Relaxed surfaces of TiAl2Si (I-4m2)

Miller indices refer to the conventional cell with roughly a = 3.8 Å, c = 8.4 Å. A slab's termination, or an adsorbate's site, needn't be the most stable one. Unless it was free, the lattice is the bulk crystal's, which may come from another functional.

A (100) slab (14 Al, 7 Si and 7 Ti atoms), relaxed in r2SCAN:
28
Lattice="3.7595 0 0 0 8.2728 0 0 0 25.9784" pbc="T T F"
Al 1.88 2.061 7.248
Al 0 4.218 7.237
Si 1.88 6.254 7.421
Ti 0 8.201 7.417
Si 0 2.091 9.129
Al 1.88 0.007 9.233
Ti 1.88 4.124 9.232
Al 0 6.185 9.219
Al 1.88 2.061 11.085
Al 0 4.115 11.093
Si 1.88 6.207 11.114
Ti 0 8.267 11.124
Si 0 2.051 12.989
Ti 1.88 4.127 12.989
Al 0 6.199 12.989
Al 1.88 8.269 12.989
Al 1.88 2.061 14.893
Al 0 4.115 14.886
Si 1.88 6.207 14.864
Ti 0 8.267 14.855
Al 1.88 0.007 16.745
Ti 1.88 4.124 16.746
Si 0 2.091 16.849
Al 0 6.185 16.759
Si 1.88 6.254 18.557
Ti 0 8.201 18.562
Al 1.88 2.061 18.731
Al 0 4.218 18.742

A (213) slab (16 Al, 8 Si and 8 Ti atoms), relaxed in r2SCAN with the first 12 atoms held:
32
Lattice="4.917 0 0 1.4372 8.2827 0 0 0 25.8253" pbc="T T F"
Al 4.501 5.191 10.939
Al 2.043 6.471 11.298
Si 4.501 7.751 11.657
Ti 0.605 0.748 12.015
Al 3.064 2.028 12.374
Al 0.605 3.308 12.733
Si 3.064 4.588 13.092
Ti 5.522 5.867 13.451
Al 3.064 7.147 13.81
Al 4.085 0.144 14.169
Si 1.627 1.424 14.528
Ti 4.085 2.704 14.886
Si 1.038 0.768 7.47
Ti 3.441 1.919 7.781
Al 1.014 3.263 8.016
Al 3.456 4.573 8.177
Si 1.052 5.821 8.84
Ti 3.446 7.108 9.143
Al 4.476 0.054 9.444
Al 1.962 1.37 9.843
Si 4.483 2.643 10.201
Ti 2.041 3.921 10.593
Al 1.646 3.963 15.272
Al 4.148 5.251 15.604
Si 1.635 6.559 15.961
Ti 4.083 7.832 16.262
Al 0.175 0.839 16.75
Al 2.71 2.049 17.311
Si 5.088 3.455 17.436
Ti 2.684 4.677 17.671
Al 5.098 5.97 18.132
Al 2.515 7.22 18.388

A (101) slab (20 Al, 10 Si and 10 Ti atoms), relaxed in r2SCAN with the first 22 atoms held:
40
Lattice="4.917 0 0 -2.0425 6.9478 0 0 0 31.8132" pbc="T T F"
Si 4.501 0.172 11.628
Si 1.021 3.646 11.628
Ti 2.043 1.189 12.484
Ti 3.48 4.663 12.484
Al -0.416 2.206 13.34
Al 1.021 5.68 13.34
Al 2.043 3.223 14.195
Al -1.437 6.697 14.195
Si 3.064 0.767 15.051
Si -0.416 4.241 15.051
Ti 0.605 1.784 15.907
Ti 2.043 5.258 15.907
Al 3.064 2.801 16.762
Al -0.416 6.275 16.762
Al 4.085 0.344 17.618
Al 0.605 3.818 17.618
Si 1.627 1.361 18.474
Si 3.064 4.835 18.474
Ti 4.085 2.378 19.329
Ti 0.605 5.852 19.329
Al 1.627 3.396 20.185
Al -1.853 6.869 20.185
Al 2.07 5.256 7.394
Si 2.573 2.983 8.275
Si -0.943 6.537 8.286
Ti 3.469 0.552 9.041
Ti -0.004 4.107 9.051
Al 1.006 1.643 9.774
Al 2.456 5.069 9.974
Al 3.497 2.613 10.738
Al -0.037 6.129 10.761
Al 2.694 0.927 21.075
Al -0.777 4.385 21.063
Si 1.611 5.444 21.905
Si 0.216 1.937 22.036
Ti 2.632 2.981 22.686
Ti -0.844 6.454 22.68
Al 3.627 0.587 23.689
Al 0.103 3.973 23.685
Al 2.374 5.106 24.361

A (113) slab (44 Al, 22 Si and 22 Ti atoms), relaxed in r2SCAN:
88
Lattice="5.3167 0 0 0 22.9818 0 0 0 25.2263" pbc="T T F"
Al 3.957 2.534 7.379
Si 1.345 2.716 7.361
Al 2.668 4.959 7.679
Al 0.008 16.628 7.781
Ti 2.657 16.446 7.902
Ti 0.003 4.847 7.989
Al 1.374 18.864 8.164
Al 3.996 7.254 8.317
Si 3.915 18.802 8.321
Si 1.263 7.253 8.437
Al 2.68 9.604 8.54
Al 0.033 21.177 8.496
Ti 2.68 21.153 8.841
Ti 0.015 9.564 8.896
Al 1.334 0.592 9.033
Si 3.945 0.578 9.203
Al 4.012 11.921 9.188
Si 1.243 11.951 9.29
Al 2.629 14.183 9.25
Ti 5.303 14.426 9.624
Al 0.008 2.911 9.726
Ti 2.659 3.038 9.813
Si 1.351 16.876 10.143
Al 3.973 16.826 10.192
Al 1.335 5.388 10.292
Si 3.981 5.4 10.279
Al 2.656 19.236 10.628
Ti 0.001 19.3 10.659
Al 5.311 7.749 10.767
Ti 2.661 7.811 10.777
Si 1.334 21.704 11.124
Al 4.02 21.684 11.147
Al 1.347 10.184 11.208
Si 3.981 10.182 11.224
Ti 0.006 1.11 11.629
Al 2.657 1.062 11.581
Ti 2.652 12.601 11.59
Al 5.31 12.571 11.603
Al 1.353 15.014 12
Si 3.99 14.993 12.042
Si 1.336 3.539 12.173
Al 3.997 3.528 12.18
Al 0.003 17.437 12.546
Ti 2.654 17.436 12.544
Al 2.661 5.966 12.68
Ti 5.313 5.967 12.682
Al 1.339 19.875 13.046
Si 3.995 19.864 13.053
Si 1.332 8.41 13.184
Al 4.011 8.389 13.226
Al 2.652 10.832 13.623
Ti 5.311 10.802 13.636
Ti 2.664 22.293 13.597
Al 5.315 22.341 13.645
Si 1.322 13.221 14.002
Al 4.005 13.219 14.018
Al 1.362 1.719 14.079
Si 3.992 1.699 14.102
Ti 0.003 15.592 14.45
Al 2.652 15.654 14.459
Ti 2.659 4.103 14.568
Al 5.315 4.166 14.598
Si 1.322 18.002 14.947
Al 3.993 18.015 14.934
Al 1.315 6.577 15.034
Si 4.009 6.527 15.083
Ti 0.001 20.365 15.414
Al 2.666 20.491 15.5
Ti 2.645 8.976 15.603
Si 3.901 11.452 15.937
Al 5.288 9.22 15.976
Al 1.354 11.482 16.038
Si 1.286 22.825 16.024
Al 3.992 22.811 16.193
Ti 2.673 13.839 16.33
Ti 0.022 2.25 16.385
Al 2.691 2.226 16.73
Al 0.021 13.799 16.686
Si 3.922 16.15 16.789
Si 1.257 4.601 16.905
Al 1.337 16.148 16.909
Al 4.032 4.539 17.062
Ti 2.661 18.556 17.237
Ti 5.316 6.957 17.324
Al 2.666 6.775 17.445
Al 0.01 18.444 17.547
Al 1.299 20.869 17.847
Si 4.004 20.687 17.865

A (113) slab (22 Al, 11 Si and 11 Ti atoms), relaxed in r2SCAN with the first 16 atoms held:
44
Lattice="5.3167 0 0 2.6583 11.4909 0 0 0 24.7478" pbc="T T F"
Ti 2.658 7.801 10.699
Al 5.317 7.801 10.699
Si 3.988 10.212 11.178
Al 6.646 10.212 11.178
Al 2.658 1.133 11.656
Ti 5.317 1.133 11.656
Si 1.329 3.545 12.135
Al 3.988 3.545 12.135
Al 2.658 5.956 12.613
Ti 5.317 5.956 12.613
Al 3.988 8.367 13.092
Si 6.646 8.367 13.092
Al 2.658 10.779 13.57
Ti 5.317 10.779 13.57
Al 1.329 1.7 14.049
Si 3.988 1.7 14.049
Si 1.343 2.693 7.343
Al 3.943 2.512 7.355
Al 2.665 4.959 7.637
Ti 5.313 4.834 7.945
Al 4.002 7.275 8.251
Si 6.579 7.264 8.374
Al 2.677 9.643 8.506
Ti 5.322 9.627 8.854
Al 1.322 0.558 9.071
Si 3.926 0.559 9.223
Al 5.316 2.894 9.692
Ti 2.649 3.023 9.784
Al 1.325 5.392 10.233
Si 3.978 5.404 10.219
Ti 2.653 4.092 14.526
Al 5.307 4.164 14.546
Si 4.005 6.525 15.012
Al 6.626 6.562 14.97
Ti 2.656 8.939 15.526
Al 5.298 9.172 15.871
Si 3.91 11.38 15.915
Al 6.677 11.41 16.016
Ti 5.34 2.277 16.356
Al 2.687 2.221 16.706
Si 1.245 4.605 16.848
Al 4.019 4.548 17.004
Ti 5.308 6.953 17.265
Al 2.655 6.781 17.384

A (118) slab (22 Al, 11 Si and 11 Ti atoms), relaxed in r2SCAN with the first 20 atoms held:
44
Lattice="5.3167 0 0 2.6583 11.4096 0 0 0 25.7832" pbc="T T F"
Si 3.988 8.443 10.723
Al 6.646 8.443 10.723
Ti 2.658 1.5 11.205
Al 5.317 1.5 11.205
Al 3.988 5.966 11.687
Si 6.646 5.966 11.687
Ti 2.658 10.432 12.169
Al 5.317 10.432 12.169
Al 1.329 3.488 12.651
Si 3.988 3.488 12.651
Al 2.658 7.954 13.133
Ti 5.317 7.954 13.133
Si 1.329 1.011 13.614
Al 3.988 1.011 13.614
Ti 2.658 5.477 14.096
Al 5.317 5.477 14.096
Al 3.988 9.943 14.578
Si 6.646 9.943 14.578
Al 2.658 2.999 15.06
Ti 5.317 2.999 15.06
Al 2.679 0.154 7.408
Ti 2.679 11.352 7.529
Al 2.641 8.752 7.977
Ti 5.3 9.007 8.389
Si 1.254 1.906 8.849
Al 4.044 1.984 8.752
Al 5.327 6.399 9.023
Ti 2.663 6.511 9.366
Al 3.968 10.878 9.8
Si 6.654 10.895 9.771
Al 2.648 3.942 9.883
Ti 5.327 3.971 10.239
Si 3.926 7.508 15.59
Al 6.64 7.446 15.69
Ti 2.666 0.518 15.955
Al 5.324 0.578 16.055
Si 1.311 4.922 16.475
Al 3.997 4.992 16.527
Ti 2.662 9.549 16.911
Al 5.333 9.335 17.185
Si 3.991 2.462 17.405
Al 1.352 2.461 17.49
Si 4.035 11.3 18.336
Al 3.949 0.007 18.409

A (114) slab (28 Al, 14 Si and 14 Ti atoms), relaxed in r2SCAN:
56
Lattice="5.3167 0 0 0 13.4725 0 0 0 26.1266" pbc="T T F"
Al 3.957 2.38 7.376
Si 1.34 2.558 7.365
Al 2.671 4.724 7.968
Al 0.011 11.542 8.191
Ti 0.004 4.592 8.281
Ti 2.657 11.45 8.286
Al 1.352 0.314 8.767
Al 4.021 6.889 8.9
Si 3.934 0.238 8.963
Si 1.25 6.885 9.005
Al 2.637 9.071 9.362
Al 0.011 2.467 9.765
Ti 0 9.244 9.758
Ti 2.665 2.578 9.858
Al 1.337 4.839 10.633
Si 3.979 4.85 10.63
Al 3.978 11.525 10.625
Si 1.349 11.594 10.576
Ti 0.002 0.425 11.424
Al 2.651 0.389 11.361
Al 5.313 7.147 11.38
Ti 2.656 7.177 11.408
Al 1.362 9.499 12.182
Si 3.995 9.474 12.223
Si 1.335 2.745 12.268
Al 3.998 2.747 12.262
Al 2.661 5.08 13.063
Ti 5.314 5.08 13.063
Al 0.013 11.816 13.063
Ti 2.667 11.816 13.063
Al 1.362 0.661 13.945
Si 3.995 0.686 13.904
Si 1.335 7.415 13.858
Al 3.998 7.412 13.864
Ti 2.656 2.983 14.718
Al 5.313 3.013 14.747
Ti 0.002 9.734 14.702
Al 2.651 9.77 14.766
Al 1.337 5.321 15.493
Si 3.979 5.31 15.496
Al 3.978 12.107 15.502
Si 1.349 12.039 15.55
Ti 2.665 7.582 16.268
Ti 0 0.916 16.369
Al 0.011 7.693 16.361
Al 2.637 1.089 16.765
Si 1.25 3.275 17.122
Al 4.021 3.271 17.227
Si 3.934 9.922 17.163
Al 1.352 9.846 17.36
Ti 0.004 5.568 17.846
Ti 2.657 12.183 17.841
Al 0.011 12.091 17.936
Al 2.671 5.436 18.159
Si 1.34 7.602 18.761
Al 3.957 7.779 18.751

A (215) slab (18 Al, 9 Si and 9 Ti atoms), relaxed in r2SCAN with the first 14 atoms held:
36
Lattice="7.2418 0 0 -2.3627 6.8456 0 0 0 25.0188" pbc="T T F"
Al 4.314 3.119 10.593
Al 5.984 0.897 10.888
Ti 5.29 5.52 11.183
Si -0.282 3.298 11.478
Al 1.387 1.076 11.772
Al 0.693 5.7 12.067
Ti 2.363 3.478 12.362
Si 4.032 1.256 12.657
Al 3.338 5.879 12.952
Al 5.008 3.657 13.246
Ti 6.677 1.435 13.541
Si -1.258 6.058 13.836
Al 0.411 3.836 14.131
Al 2.08 1.614 14.426
Al 2.8 0.241 7.322
Ti 1.964 4.84 7.768
Al 5.373 0.421 8.023
Si 3.693 2.589 7.971
Al 4.555 4.997 8.48
Ti 6.277 2.779 8.902
Si 0.707 0.619 9.093
Al -0.129 5.259 9.231
Al 1.688 2.95 9.666
Ti 3.365 0.704 10.053
Si 2.645 5.346 10.298
Ti 1.376 6.254 14.717
Si 3.041 3.992 14.999
Al 4.872 1.732 15.519
Al 4.088 6.433 15.605
Ti 5.655 4.191 15.889
Si 0.199 2.023 16.178
Al -0.634 6.53 16.751
Al 0.959 4.366 16.851
Ti 2.784 2.167 16.985
Si 4.26 0.032 17.358
Al 3.438 4.817 17.584
